Relaxed structures: In0.4375Al0.5625As0.875P0.125/InP on InP(001)

Each layer is strained to the substrate's lattice, and an alloy is one quasirandom cell.

A superlattice of the two layers (Al13As20In35P28), relaxed in r2SCAN:
96
Lattice="8.3226 0 0 0 8.3226 0 0 0 34.8964" pbc="T T T"
Al 4.181 4.187 0.741
In 8.3 4.176 0.767
In 4.211 8.288 0.823
In 8.265 8.303 0.804
As 2.189 4.274 2.183
As 6.129 4.168 2.253
As 2.068 8.21 2.315
P 6.248 8.308 2.375
Al 6.213 2.061 3.593
Al 6.258 6.249 3.633
In 2.119 2.118 3.669
Al 2.064 6.201 3.705
P 8.292 6.135 4.939
As 8.197 2.181 5.016
As 4.193 6.244 5.041
As 4.299 2.073 5.128
Al 4.219 4.179 6.425
Al 8.259 4.219 6.381
Al 4.214 8.301 6.44
In 8.259 8.267 6.41
As 2.071 4.168 7.649
As 2.179 8.32 7.772
As 6.246 4.182 7.861
As 6.129 8.312 7.981
In 2.114 2.119 9.285
Al 6.212 2.12 9.286
In 2.125 6.207 9.292
Al 6.212 6.211 9.283
As 8.219 2.077 10.685
As 8.215 6.25 10.662
As 4.27 2.193 10.817
As 4.288 6.13 10.79
In 8.261 4.176 12.235
Al 4.222 4.184 12.278
In 4.253 8.302 12.271
In 8.226 8.312 12.258
As 2.164 4.275 13.635
As 2.071 8.218 13.711
As 6.156 4.167 13.812
P 6.248 8.317 13.874
Al 6.231 2.044 15.125
In 2.101 2.103 15.109
Al 2.043 6.229 15.137
Al 6.276 6.277 15.153
P 0.002 6.234 16.432
As 8.229 2.092 16.53
As 4.156 6.25 16.458
As 4.264 2.073 16.57
In 8.301 4.227 18.035
In 8.313 8.262 18.017
In 4.183 4.196 18.081
In 4.169 8.289 18.097
P 2.068 4.174 19.506
P 2.059 8.309 19.518
P 6.263 8.292 19.542
P 6.255 4.191 19.554
In 2.066 2.083 20.979
In 6.256 2.077 20.986
In 2.076 6.238 21.008
In 6.248 6.245 21.048
P 4.159 2.081 22.449
P 0.002 2.081 22.475
P 0.011 6.24 22.499
P 4.151 6.242 22.488
In 4.158 0.009 23.945
In 4.159 4.152 23.948
In 0.003 0.005 23.955
In 0.002 4.155 23.958
P 2.083 0.003 25.423
P 6.241 0.002 25.42
P 2.082 4.157 25.428
P 6.241 4.158 25.426
In 2.078 2.077 26.897
In 6.245 2.078 26.9
In 2.078 6.244 26.896
In 6.244 6.244 26.898
P 0.003 2.071 28.376
P 4.158 2.078 28.361
P 0.002 6.249 28.382
P 4.159 6.242 28.366
In 4.157 0.003 29.834
In 0.008 4.155 29.84
In 4.152 4.156 29.83
In 0.003 0.003 29.873
P 2.102 0.004 31.339
P 6.221 0.013 31.323
P 6.237 4.146 31.288
P 2.085 4.154 31.321
In 6.223 6.224 32.745
In 2.107 2.085 32.817
In 6.215 2.096 32.8
In 2.102 6.234 32.797
P 8.315 2.067 34.242
P 8.299 6.251 34.198
P 4.168 2.163 34.348
P 4.189 6.151 34.283
